Relaxed point defects in Cu6Zn3Sn3Se4S8 (Cm)

Each is one defect in a periodic cell, named by the atoms that it adds and removes. Nearby atoms may have rearranged, and its site needn't be the most stable one. Unless it was free, the lattice is the bulk crystal's, which may come from another functional.

One Se vacancy (Cu24S32Se15Sn12Zn12), relaxed in HSE06:
95
Lattice="7.8458 -7.7734 -0.0085 15.6916 0 -0.017 3.9146 0 16.7002" pbc="T T T"
Se 7.918 -3.888 1.321
Se 15.764 -3.885 1.312
Se 3.997 0 1.32
Se 11.832 0 1.333
S 11.74 -3.888 1.423
S 19.586 -3.886 1.414
S 7.836 0 1.429
S 15.651 0 1.406
Sn 5.885 -3.9 2.818
Sn 13.731 -3.874 2.809
Zn 17.697 -3.909 2.847
Sn 1.953 0 2.795
Zn 5.942 0 2.84
Sn 9.808 0 2.85
Zn 9.851 -3.864 2.856
Zn 13.771 0 2.858
S 13.765 -5.857 4.243
S 9.76 -5.818 4.247
S 17.606 -1.955 4.239
S 21.56 -5.856 4.254
S 17.644 -5.8 4.268
S 9.798 -1.974 4.277
S 5.919 -1.917 4.251
S 13.714 -1.917 4.263
Cu 11.757 -5.532 5.208
Cu 3.912 -2.242 5.216
Cu 15.702 -5.893 5.54
Cu 7.817 -5.822 5.51
Cu 19.606 -5.786 5.517
Cu 11.76 -1.987 5.526
Cu 15.663 -1.951 5.502
Cu 7.857 -1.88 5.548
Se 11.851 -3.962 7
Se 7.756 -3.884 6.96
Se 15.602 -3.889 6.952
Se 19.696 -3.812 6.991
Se 7.743 0 7.044
Se 11.654 0 6.954
Se 15.79 0 6.984
Sn 5.361 0 8.269
Sn 9.775 -3.881 8.462
Sn 17.621 -3.892 8.453
Zn 9.676 0 8.512
Sn 13.685 0 8.464
Zn 13.765 -3.956 8.618
Zn 5.92 -3.818 8.627
Zn 17.415 0 8.773
S 13.75 -5.87 9.892
S 17.681 -5.842 9.901
S 21.596 -5.816 9.904
S 13.75 -1.957 9.912
S 5.904 -1.903 9.9
S 9.835 -1.932 9.909
S 9.848 -5.819 9.963
S 17.694 -1.954 9.954
Cu 15.694 -5.973 11.108
Cu 7.849 -1.8 11.116
Cu 23.545 -5.922 11.171
Cu 11.859 -5.711 11.171
Cu 19.633 -5.724 11.157
Cu 19.705 -2.062 11.162
Cu 11.787 -2.05 11.165
Cu 15.699 -1.851 11.179
Se 7.912 -3.863 12.519
Se 15.757 -3.911 12.51
Se 3.986 0 12.528
Se 11.833 0 12.523
S 11.736 -3.88 12.598
S 19.582 -3.894 12.59
S 7.823 0 12.587
S 15.665 0 12.589
Zn 9.863 -3.886 14.04
Sn 13.713 -3.885 13.995
Zn 17.709 -3.888 14.032
Sn 21.559 -3.889 13.987
Zn 5.951 0 14.031
Sn 9.783 0 14.006
Zn 13.79 0 14.038
Sn 17.64 0 14.002
S 13.739 -5.854 15.431
S 21.587 -5.853 15.429
S 9.809 -5.805 15.444
S 17.665 -5.807 15.437
S 9.819 -1.966 15.446
S 17.655 -1.969 15.436
S 5.893 -1.92 15.44
S 13.741 -1.92 15.438
Cu 19.625 -5.954 16.672
Cu 11.775 -5.95 16.67
Cu 15.698 -5.703 16.668
Cu 23.541 -5.713 16.674
Cu 7.852 -2.071 16.676
Cu 15.695 -2.061 16.683
Cu 11.78 -1.819 16.68
Cu 19.62 -1.823 16.661
